Relaxed surfaces of ZnGeP2 (I-42d)

Miller indices refer to the conventional cell with roughly a = 5.5 Å, c = 10.8 Å. A slab's termination, or an adsorbate's site, needn't be the most stable one. Unless it was free, the lattice is the bulk crystal's, which may come from another functional.

A (110) slab with H added as an adsorbate (Ge6HP12Zn6, net moment 1 μB), relaxed in r2SCAN with the first 12 atoms held:
25
Lattice="6.6039 0 0 -2.1112 6.2574 0 0 0 23.6015" pbc="T T F"
P 2.26 5.52 5.39
P -0.053 2.338 5.676
Ge 6.277 0.091 6.153
Zn 2.054 3.341 6.15
Zn 1.327 6.197 7.518
P -0.925 5.443 7.617
P 3.415 2.298 7.722
Ge -1.001 3.108 7.652
P 2.339 5.401 9.544
P 0.098 2.332 9.583
Ge 2.318 3.066 9.641
Zn -2.045 6.235 9.588
P 3.415 2.272 11.531
Zn -0.986 3.111 11.516
P -0.959 5.464 11.54
Ge 1.263 6.196 11.467
P 2.366 5.428 13.393
P 0.093 2.32 13.464
Zn 2.315 3.075 13.451
Ge -2.03 6.238 13.493
Zn 3.065 0.077 15.007
P 3.508 2.308 15.36
Ge -0.949 3.174 15.363
P -1.138 5.498 15.522
H 2.924 2.858 16.522

A (110) slab with H added as an adsorbate (Ge6HP12Zn6, net moment 1 μB), relaxed in r2SCAN with the first 12 atoms held:
25
Lattice="6.6039 0 0 -2.1112 6.2574 0 0 0 23.6015" pbc="T T F"
P 2.26 5.52 5.39
P -0.053 2.338 5.676
Ge 6.277 0.091 6.153
Zn 2.054 3.341 6.15
Zn 1.327 6.197 7.518
P -0.925 5.443 7.617
P 3.415 2.298 7.722
Ge -1.001 3.108 7.652
P 2.339 5.401 9.544
P 0.098 2.332 9.583
Ge 2.318 3.066 9.641
Zn -2.045 6.235 9.588
Zn -1 3.088 11.517
P -0.94 5.445 11.507
Ge 1.273 6.208 11.467
P 3.386 2.284 11.567
Ge 0.04 0.02 13.369
P 2.368 5.411 13.395
P 0.097 2.333 13.469
Zn 2.38 3.021 13.614
Zn 3.25 0.345 14.984
P -0.883 5.335 15.178
Ge 5.473 2.967 15.367
P 3.276 2.473 15.747
H -1.676 5.795 16.255

A (110) slab with H added as an adsorbate (Ge6HP12Zn6, net moment 1 μB), relaxed in r2SCAN with the first 12 atoms held:
25
Lattice="6.6039 0 0 -2.1112 6.2574 0 0 0 23.6015" pbc="T T F"
P 2.26 5.52 5.39
P -0.053 2.338 5.676
Ge 6.277 0.091 6.153
Zn 2.054 3.341 6.15
Zn 1.327 6.197 7.518
P -0.925 5.443 7.617
P 3.415 2.298 7.722
Ge -1.001 3.108 7.652
P 2.339 5.401 9.544
P 0.098 2.332 9.583
Ge 2.318 3.066 9.641
Zn -2.045 6.235 9.588
P 3.419 2.275 11.531
Zn -0.967 3.091 11.53
P -0.952 5.452 11.534
Ge 1.264 6.196 11.469
P 0.125 2.302 13.444
P 2.387 5.42 13.381
Zn 2.354 3.056 13.504
Ge -2.007 6.225 13.493
Zn 3.094 0.045 15.027
Ge -0.958 3.152 15.328
P 3.529 2.268 15.355
P -1.121 5.47 15.511
H -0.169 2.713 16.568
